Relaxed structures from a DFT study of the asymmetric 52.2° grain boundary (5 -11 3)/(-5 -9 7) (Σ31) in fluorite CoSi2

They can include metastable forms and reference structures, such as a clean host or a free molecule. Learned potentials proposed many of the starting structures, and made any amorphous part.

A form of the boundary (69 Co and 138 Si atoms), relaxed in r2SCAN:
207
Lattice="6.5102 0 -0.0039 1.085 13.5085 0.01 -1.4568 2.0865 29.8778" pbc="T T T"
Si 6.004 11.009 0.059
Si 2.695 6.046 0.333
Co 1.666 10.333 0.411
Si 5.949 1.086 0.556
Si 3.834 9.624 0.715
Co 1.623 0.402 0.857
Si 0.503 4.657 0.991
Si 4.885 13.234 1.174
Co 2.679 3.976 1.328
Si 1.655 8.238 1.347
Si 4.845 3.265 1.61
Co 3.814 7.511 1.683
Si 2.744 11.816 1.798
Si 5.965 6.801 2.026
Co 4.936 11.133 2.08
Si 2.677 1.878 2.3
Si 7.096 10.433 2.439
Co 4.864 1.2 2.608
Si 3.756 5.436 2.728
Si 0.539 0.509 2.884
Co 5.918 4.702 3.036
Si 4.944 9.024 2.995
Si 1.598 4.058 3.347
Co 0.573 8.302 3.371
Si 6.01 12.599 3.515
Si 2.711 7.598 3.674
Co 1.684 11.935 3.853
Si 5.903 2.634 4.073
Si 3.852 11.236 4.084
Co 1.574 1.98 4.349
Si 0.495 6.225 4.364
Si 3.774 1.259 4.629
Si 1.65 9.82 4.72
Co 2.658 5.549 4.837
Si 4.81 4.736 5.029
Co 3.849 9.118 4.957
Si 2.716 13.402 5.284
Si 6.03 8.384 5.389
Co 4.965 12.665 5.566
Si 2.593 3.42 5.784
Si 0.649 11.999 5.893
Si 3.832 7.106 5.952
Co 4.745 2.682 6.222
Co 5.853 6.228 6.34
Si 5.031 10.534 6.287
Si 0.498 2.007 6.387
Si 1.448 5.437 6.713
Co 0.66 9.871 6.782
Si 2.836 9.228 6.903
Si 4.915 0.559 7.118
Si 3.808 12.643 7.388
Co 1.682 13.438 7.423
Si 5.84 4.154 7.465
Co 1.403 3.427 7.916
Si 3.479 2.65 8.023
Si 4.574 6.303 8.181
Si 1.107 8.146 8.248
Si 1.193 11.579 8.506
Co 0.29 5.987 8.612
Si 4.442 10.175 8.612
Co 3.385 8.128 8.835
Si 2.417 6.116 9.238
Co 6.573 9.892 9.291
Si 4.725 13.882 9.284
Co 3.329 12.021 9.458
Si 0.408 2.193 9.57
Si 5.603 7.908 9.659
Co 6.946 13.646 9.716
Si 2.319 9.871 9.999
Co 2.677 2.228 10.125
Si 3.69 4.23 10.201
Si 5.666 11.728 10.298
Co 5.864 3.92 10.706
Si 2.533 13.727 10.745
Si 0.365 5.937 10.839
Si 4.814 1.893 11.062
Si 3.526 7.78 11.14
Co 2.549 5.745 11.457
Si 0.251 9.598 11.519
Si 1.504 3.7 11.591
Si 3.509 11.476 11.784
Co 5.719 7.59 11.871
Si 4.729 5.534 12.117
Si 6.865 13.262 12.099
Co 2.441 9.494 12.209
Co 5.681 11.339 12.538
Si 2.59 1.627 12.554
Si 1.417 7.449 12.557
Si 4.622 9.312 12.925
Si 5.826 3.391 13.02
Co 2.506 13.192 12.955
Co 4.727 1.404 13.311
Si 1.363 11.183 13.327
Si 2.556 5.182 13.641
Co 1.461 3.172 13.825
Si 4.646 12.958 13.789
Si 5.776 7.032 14.066
Si 0.324 1.226 14.261
Co 4.75 4.978 14.321
Si 2.483 8.929 14.431
Si 3.63 2.99 14.643
Co 1.456 6.867 14.745
Si 5.717 10.796 14.799
Si 0.403 4.823 15.076
Co 4.665 8.751 15.13
Si 2.491 12.629 15.232
Si 3.638 6.689 15.444
Co 1.371 10.641 15.555
Si 5.796 14.393 15.614
Si 0.344 8.587 15.809
Co 4.66 12.446 16.05
Si 1.475 2.661 16.086
Si 3.564 10.437 16.235
Si 4.757 4.435 16.548
Co 1.394 14.214 16.564
Co 3.614 2.426 16.92
Si 0.295 12.228 16.855
Si 1.499 6.307 16.951
Co 0.44 4.28 17.337
Si 4.703 8.17 17.319
Si 3.531 13.992 17.321
Co 3.679 6.125 17.666
Si -0.745 2.356 17.776
Si 1.391 10.084 17.758
Co 0.402 8.028 18.005
Si 2.612 4.143 18.091
Si 4.617 11.919 18.284
Si 5.869 6.021 18.356
Co 3.572 9.874 18.418
Si 2.594 7.839 18.735
Si 1.306 13.726 18.813
Si 5.756 9.682 19.036
Si 3.587 1.891 19.13
Co 0.257 11.698 19.17
Si 0.454 3.891 19.577
Si 2.43 11.388 19.674
Co 3.443 13.391 19.751
Si 3.802 5.748 19.876
Co -0.825 1.972 20.159
Si 0.518 7.71 20.216
Si 5.713 13.426 20.306
Co 2.792 3.598 20.417
Si 1.396 1.736 20.591
Co -0.452 5.727 20.584
Si 3.704 9.502 20.637
Co 2.736 7.49 21.04
Si 1.679 5.444 21.263
Co 5.831 9.632 21.263
Si 4.927 4.04 21.369
Si 5.013 7.473 21.627
Si 1.546 9.315 21.694
Si 2.641 12.968 21.852
Co 4.718 12.192 21.959
Si 0.281 11.465 22.41
Co 4.438 2.181 22.452
Si 2.313 2.975 22.487
Si 1.205 15.059 22.758
Si 3.285 6.391 22.972
Co 5.46 5.747 23.093
Si 4.672 10.181 23.162
Co 0.267 9.391 23.535
Si 5.623 13.611 23.489
Si 1.09 5.085 23.589
Co 1.375 12.936 23.653
Si 2.289 8.512 23.923
Si 5.471 3.62 23.982
Si 3.528 12.199 24.091
Co 1.156 2.953 24.31
Si 0.091 7.235 24.486
Si 3.405 2.216 24.591
Si 1.31 10.883 24.846
Co 2.271 6.501 24.919
Co 3.463 10.069 25.038
Si 4.471 5.799 25.156
Si 2.347 14.359 25.246
Si 5.626 9.394 25.512
Co 4.547 13.639 25.527
Si 2.268 4.382 25.791
Si 0.218 12.985 25.802
Co 4.437 3.684 26.022
Si 3.409 8.021 26.202
Si 0.111 3.02 26.36
Co 5.547 7.316 26.504
Si 4.522 11.56 26.528
Co 0.203 10.917 26.839
Si 1.176 6.595 26.881
Si 5.582 15.109 26.991
Si 2.364 10.182 27.148
Co 1.256 14.419 27.267
Si -0.975 5.186 27.436
Si 3.443 13.741 27.575
Co 1.185 4.486 27.796
Si 0.156 8.817 27.849
Si 3.376 3.802 28.077
Co 2.307 8.108 28.192
Si 1.275 12.353 28.265
Si 4.466 7.381 28.528
Co 3.442 11.642 28.547
Si 1.235 2.385 28.702
Si 5.617 10.961 28.885
Co 4.497 15.217 29.018
Si 2.287 5.994 29.161
Si 0.171 14.533 29.319
Co 4.454 5.286 29.464
Si 3.426 9.572 29.543
Si 0.116 4.61 29.816
Co -0.914 8.841 29.878

A form of the boundary (76 Co and 152 Si atoms), relaxed in r2SCAN:
228
Lattice="6.5102 0 0.0068 1.085 13.5085 0.0036 -1.3463 3.5025 32.7322" pbc="T T T"
Si 2.707 11.009 0.115
Si 5.97 6.065 0.317
Co 4.887 10.318 0.424
Si 2.722 1.089 0.517
Si 7.056 9.628 0.749
Co 4.896 0.401 0.845
Si 3.794 4.667 0.968
Si 1.628 13.194 1.177
Co 5.97 3.981 1.284
Si 4.874 8.23 1.394
Si 1.633 3.292 1.607
Co 0.538 7.54 1.713
Si 5.982 11.807 1.795
Si 2.703 6.845 2.019
Si 5.985 1.882 2.224
Co 1.632 11.1 2.163
Co 1.643 1.178 2.538
Si 3.8 10.385 2.451
Si 0.523 5.452 2.703
Si 3.811 0.483 2.862
Co 2.713 4.782 3.014
Si 1.623 9.008 3.113
Si 4.883 4.082 3.309
Co 3.79 8.282 3.441
Si 2.718 12.602 3.506
Si 5.961 7.613 3.727
Co 4.899 11.88 3.81
Si 2.734 2.663 3.914
Co 4.898 1.992 4.248
Si 7.078 11.195 4.195
Si 0.554 1.289 4.541
Si 3.754 6.22 4.485
Co 5.931 5.535 4.782
Si 4.866 9.79 4.793
Si 1.619 4.83 5.004
Co 0.55 9.068 5.166
Si 5.98 13.4 5.157
Si 2.714 8.357 5.453
Co 1.657 12.735 5.596
Si 5.964 3.432 5.701
Si 3.801 11.99 5.768
Co 1.657 2.756 5.928
Si 0.538 6.993 6.027
Si 3.868 2.079 6.284
Co 2.605 6.254 6.626
Si 1.64 10.622 6.596
Si 4.847 5.55 6.807
Co 3.756 9.857 6.802
Si 2.781 14.212 6.909
Si 6.028 9.278 7.082
Co 4.914 13.498 7.18
Si 2.807 4.115 7.349
Si 7.005 12.732 7.463
Si 0.701 2.758 7.924
Co 5.012 3.445 7.863
Si 4.874 11.363 7.883
Si 3.206 7.967 7.979
Si 5.705 6.974 8.547
Si 1.475 6.189 8.588
Co 6.903 10.759 8.583
Co 4.916 8.966 8.953
Si 3.62 13.118 9.007
Co 2.94 10.89 9.127
Si 5.548 1.523 9.167
Co 5.891 12.942 9.501
Si 1.587 9.119 9.563
Co 1.298 1.314 9.726
Si 2.526 3.294 9.655
Si 5.768 4.911 9.875
Si 4.939 10.935 10.187
Si 1.525 12.509 10.186
Co 4.614 3.084 10.435
Si 2.597 6.979 10.607
Co 1.455 5.022 10.672
Si 4.668 14.594 10.707
Co 4.813 6.87 10.886
Si 0.354 2.951 11.125
Si 5.917 8.839 11.054
Si 2.692 10.596 11.439
Si 3.668 4.846 11.493
Co 1.557 8.606 11.721
Si 5.89 12.509 11.837
Si 0.399 6.612 11.966
Si 2.541 14.315 12.123
Co 4.85 10.462 12.294
Si 3.744 8.445 12.444
Co 1.555 12.284 12.487
Si 4.739 2.615 12.629
Si 0.514 10.288 12.918
Co 4.719 14.132 12.93
Si 1.492 4.459 12.966
Co 0.414 2.458 13.347
Si 3.689 12.128 13.334
Si 4.767 6.292 13.355
Co 3.664 4.316 13.73
Si 6.935 13.948 13.688
Si 1.518 8.098 13.946
Si 2.581 2.289 14.117
Co 0.39 6.089 14.174
Si 5.827 4.091 14.54
Si 4.783 9.926 14.468
Co 3.702 7.894 14.64
Si 1.538 11.784 14.78
Si 2.56 5.921 14.941
Co 0.455 9.765 15.131
Si 4.773 13.616 15.197
Si 5.865 7.75 15.38
Si 0.432 1.939 15.607
Co 3.694 11.607 15.568
Si 2.622 9.58 15.842
Co 0.442 13.439 15.936
Si 3.679 3.756 15.999
Si 5.875 11.433 16.301
Co 2.599 1.754 16.366
Si 0.409 5.584 16.432
Si 2.605 13.261 16.734
Co 5.841 3.578 16.797
Si 3.661 7.437 16.891
Si 5.852 15.078 17.126
Co 2.59 5.41 17.165
Si 0.419 9.266 17.353
Si 1.51 3.401 17.536
Co 5.828 7.252 17.602
Si 3.723 11.096 17.792
Si 4.745 5.233 17.952
Co 2.581 9.123 18.093
Si 0.456 12.926 18.193
Si 1.5 7.091 18.265
Co 5.893 10.927 18.559
Si 3.702 14.728 18.616
Si 4.765 8.919 18.787
Si -0.652 3.069 19.045
Co 2.619 12.701 19.003
Si 2.594 4.889 19.399
Si 1.516 10.725 19.378
Co 5.87 14.559 19.386
Co 1.564 2.885 19.803
Si 5.769 6.729 19.815
Si 4.791 12.558 19.767
Si 1.545 14.402 20.104
Co 4.729 4.733 20.246
Si 2.539 8.572 20.289
Co 1.433 6.555 20.439
Si 3.742 2.702 20.61
Si 5.884 10.405 20.767
Si 0.393 4.508 20.895
Co 4.726 8.411 21.012
Si 2.615 12.171 21.24
Si 3.592 6.421 21.294
Si 5.929 14.066 21.608
Si 0.367 8.178 21.679
Co 1.47 10.147 21.847
Si 1.615 2.423 22.026
Si 3.686 10.038 22.126
Co 4.828 11.995 22.061
Co 1.669 13.933 22.298
Si 4.758 4.508 22.547
Si 1.344 6.082 22.546
Si 0.515 12.106 22.858
Co 4.985 15.703 23.007
Si 3.758 13.723 23.078
Co 0.392 4.075 23.232
Si 4.697 7.898 23.17
Co 3.344 6.127 23.606
Si 0.735 15.494 23.566
Si 2.663 3.899 23.726
Co 1.367 8.05 23.78
Co -0.62 6.258 24.15
Si 4.809 10.827 24.145
Si 0.578 10.043 24.186
Si 1.409 5.654 24.85
Si 3.077 9.05 24.754
Si 5.582 14.259 24.809
Co 1.271 13.572 24.87
Si -0.721 4.285 25.27
Si 3.476 12.902 25.384
Co 1.369 3.519 25.553
Si 0.256 7.739 25.651
Si 3.502 2.805 25.824
Co 2.527 7.16 25.931
Si 1.436 11.467 25.926
Si 4.643 6.395 26.137
Co 3.678 10.763 26.107
Si 2.415 14.938 26.449
Si 5.745 10.024 26.706
Co 4.626 14.261 26.805
Si 2.482 5.027 26.965
Si 0.319 13.585 27.032
Co 4.626 4.282 27.137
Si 3.57 8.66 27.28
Si 0.303 3.617 27.576
Co 5.734 7.948 27.567
Si 4.664 12.187 27.729
Si 1.417 7.227 27.94
Co 0.352 11.482 27.951
Si 2.529 10.797 28.248
Si 5.729 15.728 28.192
Si -0.795 5.822 28.538
Co 1.385 15.025 28.485
Si 3.549 14.354 28.819
Co 1.384 5.137 28.923
Si 0.322 9.404 29.006
Si 3.565 4.415 29.226
Co 2.493 8.735 29.292
Si 1.4 12.935 29.424
Si 4.66 8.009 29.62
Co 3.57 12.235 29.719
Si 2.473 16.534 29.87
Si 5.76 11.565 30.03
Co 4.64 15.839 30.195
Si 2.483 6.632 30.282
Si 0.298 15.135 30.509
Co 4.651 5.917 30.57
Si 3.581 10.172 30.714
Si 0.301 5.21 30.938
Co -0.765 9.477 31.013
Si 4.651 13.725 31.126
Si 1.409 8.787 31.339
Co 0.313 13.036 31.448
Si 4.656 3.823 31.556
Si 2.489 12.35 31.765
Co 1.387 16.616 31.888
Si -0.773 7.389 31.984
Si 3.561 15.928 32.216
Co 1.397 6.699 32.309
Si 0.313 10.952 32.416
Si 3.576 6.008 32.618
Co 2.451 10.257 32.732
